Relaxed surfaces of Sr2Ti6O13 (C2/m)

Miller indices refer to the conventional cell with roughly a = 15.2 Å, b = 3.8 Å, c = 9.2 Å, beta = 99.2°. A slab's termination, or an adsorbate's site, needn't be the most stable one. Unless it was free, the lattice is the bulk crystal's, which may come from another functional.

A (110) slab (52 O, 8 Sr and 24 Ti atoms), relaxed in r2SCAN+rVV10+U:
84
Lattice="7.615 0 0 -1.2471 8.9987 0 0 0 30.8019" pbc="T T F"
Sr 6.046 2.129 8.116
O 1.005 1.253 8.364
O 3.976 0.759 8.536
O 4.053 3.471 8.538
O 2.177 6.601 8.749
Ti 2.6 2.091 8.82
O 1.587 3.828 8.795
Ti 3.245 5.087 9.167
Ti 3.46 8.042 9.213
O 4.563 6.316 9.409
O 6.365 0.14 9.699
Ti 0.407 0.713 10.14
O 6.997 2.653 10.203
O 0.007 8.131 10.442
Ti 0.669 3.925 10.46
O -0.15 5.467 10.48
O 2.206 1.948 10.594
Ti 1.344 6.873 10.621
O 2.549 4.986 10.921
O 3.044 7.972 11.105
Sr 5.713 6.822 11.645
Sr 5.142 1.655 11.677
O 0.121 0.885 12.094
O 0.853 3.637 12.433
Ti 1.861 1.812 12.605
O 1.334 6.542 12.624
Ti 2.597 4.776 12.929
O 3.158 0.549 13.017
O 3.414 3.19 13.045
Ti 2.743 7.869 13.051
O 3.84 6.084 13.226
O 4.405 8.737 13.415
O 6.153 2.422 13.811
Ti 7.24 0.597 13.972
O 6.632 5.303 14.008
Ti -0.209 3.696 14.151
O -0.758 7.96 14.161
O 1.07 1.946 14.424
Ti 0.532 6.67 14.432
O 1.599 4.815 14.654
O 2.292 7.655 14.939
Sr 4.126 1.652 15.283
Sr 4.891 6.657 15.519
O 6.725 0.655 15.863
O -0.197 3.495 16.148
Ti 0.871 1.639 16.37
O 0.333 6.363 16.378
O 2.161 0.349 16.641
Ti 1.612 4.614 16.651
O 2.385 3.006 16.794
Ti 1.777 7.713 16.83
O 2.865 5.888 16.991
O 3.365 8.571 17.387
O 5.177 2.226 17.576
Ti 6.275 0.44 17.751
O 5.604 5.12 17.757
O 5.859 7.76 17.785
Ti 6.421 3.534 17.872
O 0.069 1.767 18.178
Ti -0.458 6.497 18.197
O 0.55 4.673 18.369
O 1.281 7.424 18.708
Sr 3.876 6.654 19.125
Sr 3.305 1.488 19.157
O 5.973 0.337 19.697
O 6.468 3.324 19.881
Ti 0.058 1.437 20.181
O -0.803 6.361 20.208
O 1.553 2.842 20.322
Ti 0.734 4.385 20.342
O 1.395 0.178 20.359
O 2.02 5.656 20.599
Ti 0.995 7.596 20.662
O 2.652 8.17 21.103
O 4.455 1.993 21.393
Ti 5.557 0.268 21.589
Ti 5.772 3.223 21.635
O -0.185 4.481 22.007
Ti 6.418 6.218 21.982
O 6.84 1.709 22.053
O 4.964 4.839 22.264
O 5.041 7.551 22.266
O 0.398 7.056 22.438
Sr 2.971 6.18 22.686

A (310) slab (52 O, 8 Sr and 24 Ti atoms, net moment 2 μB), relaxed in r2SCAN+rVV10+U with the first 35 atoms held:
84
Lattice="9.0847 0 0 -1.0458 9.3348 0 0 0 28.3381" pbc="T T F"
Ti 6.524 2.789 11.937
O 1.78 2.7 12.008
Ti 7.387 5.528 12.234
Sr 5.939 8.684 12.199
O 2.649 5.489 12.266
Ti 4.345 5.039 12.627
Ti 3.694 1.866 12.675
O 7.98 1.898 12.651
O 0.059 5.007 12.651
O 5.39 1.415 13.036
Ti 0.653 1.377 13.068
Sr 1.054 7.555 13.103
O 6.259 4.205 13.294
Ti 1.515 4.116 13.365
O 2.592 0.73 13.585
O 7.256 6.719 13.772
O 3.502 3.48 13.874
O 0 0 14.169
O 4.537 5.855 14.464
O 0.783 2.616 14.566
O 5.447 8.605 14.753
O 1.78 5.13 15.044
Ti 6.524 5.219 14.973
Sr 6.985 1.779 15.235
O 2.649 7.919 15.302
Ti 7.386 7.958 15.27
Ti 3.694 4.296 15.711
O 7.98 4.328 15.687
O 0.059 7.437 15.688
Ti 4.345 7.469 15.663
Sr 2.1 0.651 16.139
Ti 0.652 3.807 16.104
O 5.39 3.846 16.072
O 6.259 6.635 16.33
Ti 1.514 6.546 16.401
O 7.186 1.825 7.846
O 8.06 4.898 8.364
O 4.537 1.1 8.487
O 5.461 3.859 8.807
Ti 6.456 0.55 8.856
Ti 7.435 3.396 8.948
O 1.832 0.417 8.954
O 6.886 8.671 9.215
Sr 5.995 6.27 9.326
O 2.652 3.181 9.442
O 4.221 8.22 9.452
Ti 4.383 2.664 9.583
Ti 2.557 9.009 9.572
O 0.005 2.697 9.734
Ti -0.433 8.451 9.927
Sr 0.929 5.095 10.121
O 1.42 7.591 10.104
Ti 1.474 1.818 10.179
O 6.33 1.608 10.32
O 7.199 4.262 10.768
O 3.54 0.966 10.912
O 7.969 6.911 11.051
O 0.739 0.299 11.428
O 4.558 3.4 11.463
O 5.406 6.23 11.746
O 2.653 3.089 16.569
O 3.446 5.916 16.892
O 7.381 9.102 16.91
O 0.112 2.394 17.226
O 4.572 8.243 17.473
O 0.753 4.999 17.591
Sr 6.932 4.373 18.037
O 1.576 7.915 17.959
Ti 6.558 7.586 18.145
O 6.781 1.933 18.191
Ti 8.48 0.947 18.34
Ti 5.516 0.526 18.788
O 7.959 6.545 18.766
Ti 3.726 6.775 18.764
Sr 2.206 3.2 18.926
O 3.808 1.348 19.029
O 5.352 6.133 19.005
O 1.115 0.886 19.126
Ti 0.725 6.51 19.132
O 6.298 9.118 19.347
O 2.45 5.653 19.532
Ti 1.63 9.041 19.485
O 3.466 8.341 19.78
O 0.863 7.872 20.557

A (110) slab (52 O, 8 Sr and 24 Ti atoms), relaxed in r2SCAN+rVV10+U:
84
Lattice="7.615 0 0 -1.2471 8.9987 0 0 0 30.0573" pbc="T T F"
O 1.302 0.744 8.039
Sr -0.632 6.956 8.091
O 1.736 3.844 8.319
Ti 2.831 1.92 8.419
O 4.597 6.184 8.421
O 4.163 0.496 8.459
O 2.106 6.647 8.499
Ti 3.292 4.87 8.825
O 4.19 3.297 8.884
Ti 3.594 7.9 8.924
O 5.406 8.577 9.268
Ti 0.439 0.745 9.655
O 7.108 2.48 9.683
Ti 0.735 3.767 9.977
O -0.067 5.422 9.971
O 2.007 2.023 10.219
O 0.199 8.084 10.167
Ti 1.473 6.818 10.363
O 2.613 4.963 10.565
O 3.249 7.763 10.757
Sr 5.051 1.834 10.992
Sr 5.881 6.936 11.6
O 0.094 0.767 11.686
O 0.828 3.626 12.02
Ti 1.823 1.749 12.191
O 1.326 6.477 12.3
O 3.168 0.485 12.49
Ti 2.602 4.728 12.584
O 3.39 3.124 12.654
Ti 2.773 7.833 12.731
O 3.845 6.024 12.926
O 4.404 8.679 13.123
O 6.167 2.414 13.364
Ti 7.225 0.629 13.544
O 6.638 5.316 13.627
Ti -0.203 3.703 13.742
O -0.728 7.967 13.784
O 1.081 1.944 14.022
Ti 0.553 6.677 14.097
O 1.6 4.794 14.302
O 2.289 7.664 14.586
Sr 4.137 1.616 14.802
Sr 4.88 6.694 15.256
O 6.729 0.645 15.471
O -0.197 3.516 15.755
Ti 0.849 1.633 15.961
O 0.321 6.365 16.035
O 2.131 0.343 16.274
Ti 1.606 4.606 16.315
O 2.379 2.994 16.43
Ti 1.792 7.68 16.513
O 2.85 5.896 16.693
O 3.366 8.629 16.934
O 5.173 2.286 17.132
Ti 6.244 0.477 17.326
O 5.628 5.186 17.404
Ti 6.416 3.582 17.473
O 5.849 7.825 17.568
O 0.077 1.832 17.757
Ti -0.42 6.561 17.866
O 0.575 4.683 18.037
O 1.309 7.542 18.371
Sr 3.136 1.373 18.457
Sr 3.966 6.476 19.065
O 5.768 0.547 19.3
O 6.404 3.346 19.492
Ti -0.07 1.491 19.695
O -0.605 6.286 19.839
O 1.204 0.226 19.89
O 1.47 2.887 20.087
Ti 0.667 4.542 20.08
O 1.91 5.83 20.374
Ti 0.963 7.565 20.402
O 2.365 8.732 20.79
Ti 5.423 0.409 21.133
Ti 5.725 3.439 21.232
O 4.828 5.012 21.173
O 6.911 1.663 21.559
O 4.421 2.126 21.636
Ti 6.186 6.389 21.638
O 4.855 7.813 21.598
O -0.333 4.465 21.738
Sr 2.035 1.354 21.967
O 0.1 7.565 22.018

A (100) slab (104 O, 16 Sr and 48 Ti atoms), relaxed in r2SCAN+rVV10+U:
168
Lattice="7.7777 0 0 0.001 18.1695 0 0 0 29.9758" pbc="T T F"
O 0.021 0.527 7.862
O 3.867 0.529 7.863
O 7.772 6.556 8.732
O 0.001 15.687 8.664
O 3.889 15.69 8.659
Sr 1.944 1.921 8.806
Sr 5.833 1.925 8.791
O 3.893 6.561 8.753
Sr 1.924 11.399 8.89
Sr 5.854 11.38 8.892
Ti 3.912 17.553 9.164
Ti 7.756 17.554 9.165
O 3.897 12.87 9.439
O 3.897 3.644 9.505
O 7.77 3.642 9.497
Ti 0 8.279 9.509
Ti 3.887 8.297 9.541
O 1.919 8.473 9.486
O 5.858 8.486 9.503
O 7.77 12.866 9.462
O 5.834 17.557 9.579
O 1.945 17.545 9.662
O 3.883 10.289 9.9
O 0.006 10.28 9.975
Ti 7.773 5.345 10.074
Ti 3.894 5.353 10.082
Ti 0.001 14.612 10.065
Ti 3.889 14.608 10.056
O 3.903 1.054 10.381
O 7.763 1.052 10.38
O 1.941 5.593 10.614
O 5.837 5.598 10.618
O 1.945 14.711 10.614
O 5.834 14.743 10.637
O 7.777 7.359 11.207
O 0.057 16.435 11.197
O 3.833 16.437 11.193
O 3.891 7.338 11.272
Ti 3.891 11.649 11.254
Ti 7.777 11.644 11.281
Ti 3.89 2.532 11.361
Ti 7.777 2.528 11.365
Ti 1.951 7.596 11.352
Ti 5.828 7.602 11.369
O 1.945 11.89 11.437
O 5.834 11.877 11.443
Ti 1.947 16.712 11.412
Ti 5.833 16.716 11.444
O 1.946 2.819 11.504
O 5.832 2.82 11.531
O 0.001 4.58 12.077
O 3.888 4.581 12.086
O 0.003 13.61 12.082
O 3.887 13.601 12.063
O 1.934 9.081 12.412
O 5.845 9.071 12.458
Ti 1.944 4.791 12.591
Ti 5.834 4.788 12.602
Ti 1.946 13.829 12.557
Ti 5.832 13.845 12.572
O 1.945 18.083 12.637
O 5.835 18.094 12.724
O 3.889 10.892 13.147
Ti 1.945 1.734 13.243
O 1.938 6.489 13.156
O 5.84 6.49 13.163
Ti 1.946 10.781 13.223
Ti 5.832 10.793 13.24
O 0.001 10.904 13.182
O 1.95 15.512 13.166
O 5.828 15.487 13.229
Ti 5.832 1.721 13.26
O 0 1.844 13.282
O 3.889 1.85 13.269
O 1.942 3.666 14.032
O 5.835 3.688 14.049
O 1.952 12.688 14.003
O 5.827 12.687 14.013
Sr 0.004 8.048 14.242
Sr 3.887 8.042 14.236
Sr 3.889 17.09 14.249
Sr 0.001 17.087 14.252
O 1.959 10.001 14.886
O 5.818 10.065 14.927
O 1.96 1.111 15.049
O 5.819 1.175 15.09
Sr 3.891 3.133 15.74
Sr 7.774 3.128 15.734
Sr 0.001 12.258 15.724
Sr 3.89 12.255 15.727
O 1.943 7.487 15.927
O 5.836 7.509 15.943
O 1.952 16.658 15.963
O 5.827 16.658 15.973
Ti 1.946 0.383 16.736
O 0 9.332 16.694
O 3.889 9.326 16.706
Ti 5.833 9.442 16.733
Ti 1.946 9.455 16.716
O 1.951 13.858 16.747
O 0 0.272 16.793
O 3.889 0.284 16.829
Ti 5.832 0.394 16.753
O 1.938 4.686 16.813
O 5.84 4.686 16.82
O 5.829 13.833 16.809
O 1.944 11.251 17.252
O 5.834 11.263 17.339
Ti 1.944 6.388 17.374
Ti 5.834 6.384 17.385
Ti 1.947 15.5 17.404
Ti 5.833 15.516 17.419
O 1.933 2.105 17.518
O 5.844 2.094 17.564
O 3.89 6.595 17.89
O 7.777 6.595 17.899
O 3.892 15.744 17.913
O 7.776 15.735 17.894
O 1.946 8.355 18.445
O 5.832 8.357 18.472
Ti 1.946 12.629 18.532
O 1.945 17.468 18.533
O 5.834 17.455 18.539
Ti 1.95 3.573 18.607
Ti 5.827 3.58 18.624
Ti 0.001 8.647 18.611
Ti 3.888 8.643 18.615
Ti 5.832 12.633 18.564
O 3.887 3.838 18.704
Ti 0.002 17.701 18.694
Ti 3.888 17.696 18.722
O 0.001 3.816 18.768
O 3.946 12.908 18.782
O 7.722 12.91 18.778
O 1.945 14.602 19.339
O 1.941 5.577 19.358
O 5.837 5.583 19.362
O 5.834 14.634 19.362
O 0.015 10.124 19.596
O 3.875 10.121 19.595
Ti 0.005 5.831 19.902
Ti 3.884 5.823 19.894
Ti 0 14.733 19.91
Ti 3.89 14.737 19.919
O 7.772 0.896 20
O 3.895 0.887 20.075
O 5.834 11.8 20.314
Ti 3.891 2.878 20.435
O 1.945 11.788 20.397
O 1.92 2.69 20.472
O 5.859 2.703 20.49
Ti 0 2.897 20.467
O 0.008 7.533 20.478
O 3.881 7.531 20.47
O 0.009 16.479 20.513
O 3.882 16.475 20.536
Ti 0.023 11.791 20.811
Ti 3.867 11.792 20.812
Sr 5.855 17.946 21.086
Sr 1.925 17.965 21.084
O 0.006 4.62 21.244
O 3.885 4.614 21.223
Sr 1.945 9.25 21.185
Sr 5.834 9.255 21.169
O 0.001 13.658 21.312
O 3.89 13.655 21.316
O 3.911 10.646 22.113
O 7.757 10.648 22.114

A (11-2) slab (52 O, 8 Sr and 24 Ti atoms), relaxed in r2SCAN+rVV10+U with the first 36 atoms held:
84
Lattice="7.615 0 0 -3.2332 11.5136 0 0 0 28.1258" pbc="T T F"
Ti 2.777 1.387 11.702
O 1.079 6.961 11.82
Ti 1.608 10.447 11.786
O -0.187 9.278 12.114
O 1.249 0.063 12.244
Ti -0.389 5.66 12.365
Sr -0.509 2.14 12.562
O 5.629 4.696 12.595
Sr 4.152 7.252 12.627
Ti 4.031 3.732 12.825
O 2.393 9.329 12.946
O 3.83 0.114 13.075
O 2.564 2.431 13.37
Ti -1.198 10.458 13.403
Ti 0.865 8.005 13.487
O 0.492 4.52 13.573
O -0.873 6.94 13.752
O -2.44 9.24 13.958
O 5.09 2.5 14.168
O 3.522 4.8 14.374
Ti 1.784 3.735 14.638
O 2.158 7.22 14.552
Ti 3.848 1.282 14.723
O 0.086 9.309 14.756
O 2.053 0.112 15.051
O 0.256 2.411 15.18
Ti -1.382 8.008 15.301
Sr 6.113 4.488 15.499
O 4.636 7.044 15.531
Sr 3.159 9.6 15.564
Ti 3.038 6.08 15.761
O 4.634 0.163 15.882
O 2.837 2.462 16.012
Ti 1.042 1.293 16.34
O 1.571 4.779 16.306
Ti -0.128 10.353 16.424
O 3.354 8.829 7.83
O 2.13 0.193 8.071
O 5.089 0.22 8.351
Ti 0.186 10.856 8.778
O 1.959 4.332 8.901
Sr 4.443 10.698 8.859
Ti 2.439 8.002 9.027
O 6.455 2.69 9.141
O 0.802 6.977 9.207
O -0.951 9.342 9.324
Ti 0.642 3.289 9.54
Ti 5.305 1.323 9.822
Sr 5.054 4.882 9.952
O 3.42 6.83 10.021
O 1.644 9.324 10.046
O 3.649 0.197 10.409
Ti 1.803 5.587 10.458
Ti -0.18 8.126 10.451
O 1.34 2.11 10.666
O 0.033 4.55 10.76
O 6.294 0.316 10.892
O -1.433 6.896 11.021
O 4.492 2.524 11.213
O 3.076 4.83 11.641
O -0.427 6.91 16.485
O -1.842 9.216 16.912
O 4.082 4.844 17.105
O 3.971 11.424 17.233
O 2.617 7.19 17.366
O 1.31 9.63 17.46
O 2.233 0.03 17.716
Ti 2.829 3.614 17.674
Ti 0.847 6.152 17.668
O 1.006 2.416 18.08
O -0.77 4.91 18.105
Sr 5.211 6.858 18.173
Ti -2.656 10.417 18.304
Ti 2.007 8.451 18.586
O 3.601 2.398 18.801
O 1.848 4.763 18.919
O 3.809 9.05 18.985
Ti 0.21 3.738 19.099
O 0.691 7.408 19.225
Ti 2.464 0.884 19.348
Sr 5.822 1.042 19.267
O 0.793 0.007 19.775
O 3.753 0.033 20.055
O -0.704 2.911 20.296

A (11-1) slab (78 O, 12 Sr and 36 Ti atoms), relaxed in r2SCAN+rVV10+U:
126
Lattice="11.0239 0 0 -3.5988 13.2972 0 0 0 27.6963" pbc="T T F"
O 3.648 2.939 8.05
O 7.361 9.588 8.05
O 2.296 0.39 8.506
Ti 3.953 1.338 8.518
O 6.009 7.039 8.506
Ti 7.666 7.987 8.518
O 5.921 1.714 8.619
O -1.39 8.362 8.619
Sr 5.199 4.071 9.547
O 8.617 6.116 9.484
Sr -2.112 10.72 9.547
O 1.306 12.765 9.484
Ti 6.725 0.398 9.58
Ti -0.586 7.047 9.58
O 8.48 0.902 9.673
O 1.168 7.55 9.673
O -0.038 0.144 10.109
O 0.214 5.251 10.144
O 3.675 6.793 10.109
O 3.927 11.9 10.144
Ti 1.685 0.68 10.227
Ti 5.398 7.329 10.227
O 3.617 1.555 10.358
O 7.329 8.204 10.358
Ti 2 5.883 10.467
Ti 5.713 12.532 10.467
O 3.045 4.343 10.943
O 6.757 10.992 10.943
O 6.164 5.888 11.127
O -1.148 12.537 11.127
Ti 8.046 6.335 11.228
Ti 0.735 12.984 11.228
Sr 9.683 2.434 11.324
Sr 2.372 9.082 11.324
O 6.22 0.697 11.364
O -1.091 7.345 11.364
O 1.361 1.885 11.696
O 5.074 8.534 11.696
Ti 3.231 2.733 11.906
Ti 6.943 9.382 11.906
O 8.817 4.95 12.054
O 1.506 11.598 12.054
O 5.257 3.307 12.157
Ti -0.172 5.551 12.151
O 1.671 6.476 12.158
O -2.054 9.955 12.157
Ti 3.541 12.199 12.151
O 5.383 13.124 12.158
O 4.117 0.956 12.854
O 0.027 3.941 12.906
O 7.829 7.604 12.854
O 3.739 10.59 12.906
Ti 6.062 1.925 12.98
Ti -1.249 8.574 12.98
O 7.82 2.355 13.125
O 0.509 9.004 13.125
Sr 4.384 5.556 13.159
Sr -2.927 12.204 13.159
Ti 0.969 2.416 13.672
Ti 4.682 9.065 13.672
O 10.338 1.52 13.848
O 2.873 3.098 13.843
O 3.026 8.169 13.848
O 6.585 9.747 13.843
O -0.532 6.591 13.854
O 3.18 13.24 13.854
Ti 8.682 0.625 14.024
Ti 1.371 7.273 14.024
Sr 8.98 4.134 14.537
Sr 1.669 10.782 14.537
O 1.831 0.685 14.571
O 5.544 7.334 14.571
Ti 3.59 1.116 14.716
Ti 7.302 7.765 14.716
O 5.535 2.085 14.843
O 2.314 5.748 14.79
O -1.776 8.734 14.843
O 6.026 12.397 14.79
O 0.669 3.214 15.539
Ti 2.512 4.139 15.545
O 8.107 6.383 15.539
O 4.382 9.862 15.539
Ti 6.225 10.787 15.545
O 0.795 13.031 15.539
O 4.547 4.74 15.642
O -2.764 11.389 15.642
Ti 6.421 0.308 15.79
Ti -0.89 6.956 15.79
O 8.291 1.155 16
O 0.979 7.804 16
O 3.431 2.344 16.332
O 7.144 8.993 16.332
Sr -0.032 0.607 16.372
Sr 3.681 7.256 16.372
Ti 5.318 3.354 16.469
Ti -1.994 10.003 16.469
O 7.201 3.801 16.569
O -0.111 10.45 16.569
O -0.704 5.346 16.754
O 3.008 11.994 16.754
Ti 0.34 3.806 17.229
Ti 4.053 10.455 17.229
O 6.035 1.486 17.339
O -1.277 8.134 17.339
Ti 7.967 2.36 17.469
Ti 0.655 9.009 17.469
O 9.689 2.896 17.588
O 2.126 4.438 17.552
O 2.378 9.545 17.588
O 5.839 11.087 17.552
O 1.172 2.139 18.024
O 4.884 8.788 18.024
Ti 2.927 2.643 18.117
Sr 8.165 5.618 18.15
Ti 6.639 9.291 18.117
Sr 0.854 12.267 18.15
O 4.747 3.573 18.213
O -2.564 10.222 18.213
O 3.73 1.327 19.077
O 7.443 7.976 19.077
Ti 5.698 1.703 19.178
O 7.355 2.651 19.19
Ti -1.613 8.351 19.178
O 0.044 9.299 19.19
O 6.003 0.101 19.646
O -1.308 6.75 19.646

A (112) slab (52 O, 8 Sr and 24 Ti atoms), relaxed in r2SCAN+rVV10+U:
84
Lattice="7.615 0 0 0.739 11.9368 0 0 0 28.0805" pbc="T T F"
O 4.886 8.08 7.9
O 4.061 5.17 8.37
O 1.016 2.062 8.82
Ti 3.733 6.951 8.919
Ti 5.583 9.189 9.128
O 5.061 10.947 9.217
O 5.689 2.77 9.339
Sr 6.595 0.553 9.424
O 1.952 11.09 9.375
O 2.227 8.206 9.572
O 7.344 9.224 9.634
Ti 4.773 4.167 9.735
Ti 1.654 2.705 10.237
Ti 3.543 11.629 10.221
Sr 7.944 6.612 10.419
Ti 1.474 9.591 10.382
O 4.924 8.202 10.494
O 5.848 5.317 10.748
O 3.254 6.031 10.676
O 3.455 3.239 10.91
O 0.896 4.195 10.932
O 1.706 1.213 11.406
O 4.247 0.407 11.533
O 2.839 10.484 11.725
O 7.811 11.386 11.665
Ti 4.742 6.657 11.795
Ti 2.536 4.873 12.099
O 0.976 8.663 12.115
Sr 5.866 9.934 12.441
Ti 3.549 1.754 12.472
O 6.395 7.155 12.586
Ti 0.705 0.118 12.734
O 1.229 5.988 12.782
Sr 6.82 4.107 12.905
O 3.862 7.89 12.921
O 4.343 5.214 13.023
Ti 2.601 9.183 13.224
O 2.324 3.283 13.286
O 4.821 2.513 13.522
Ti 7.992 7.469 13.565
O 7.599 1.464 13.69
O 2.595 0.773 13.885
O 1.533 10.737 14.196
O 4.144 10.047 14.391
Ti 3.751 4.042 14.516
O 6.921 8.998 14.559
O 1.804 8.228 14.795
Ti 1.527 2.328 14.857
O 7.4 6.296 15.058
O 0.265 3.621 15.159
Sr 4.923 7.404 15.175
O 2.898 5.523 15.298
Ti 3.423 11.393 15.347
O 5.348 4.356 15.494
Sr 5.876 1.577 15.639
Ti 8.194 9.756 15.609
O 3.152 2.848 15.965
Ti 1.592 6.637 15.981
Ti 7 4.854 16.285
O 3.932 0.125 16.416
O 1.289 1.026 16.355
O 7.496 11.104 16.547
O 2.422 10.298 16.675
O 3.232 7.316 17.148
O 0.673 8.272 17.171
O 5.895 6.194 17.333
O 0.874 5.48 17.404
O 6.819 3.309 17.586
Ti 2.654 1.919 17.698
Sr 3.798 4.899 17.662
Ti 2.474 8.806 17.843
Ti 1.324 11.819 17.859
Ti 6.97 7.344 18.346
O 4.399 2.287 18.447
O 1.901 3.304 18.508
O 2.176 0.421 18.705
O 6.054 8.741 18.742
Sr 5.147 10.957 18.657
O 6.682 0.564 18.863
Ti 6.159 2.321 18.953
Ti 0.395 4.56 19.162
O 3.112 9.449 19.261
O 7.682 6.341 19.71
O 6.857 3.431 20.181
